Relaxed crystal structures

Mo3Se4 (P63/m), relaxed in r2SCAN+rVV10:
{"group": "P6_3/m", "cell": {"a": 9.907, "c": 3.359}, "sites": [["Mo", "6h", 0.4909, 0.1043, 0.25], ["Se", "2c", "1/3", "2/3", 0.25], ["Se", "6h", 0.3366, 0.282, 0.25]]}
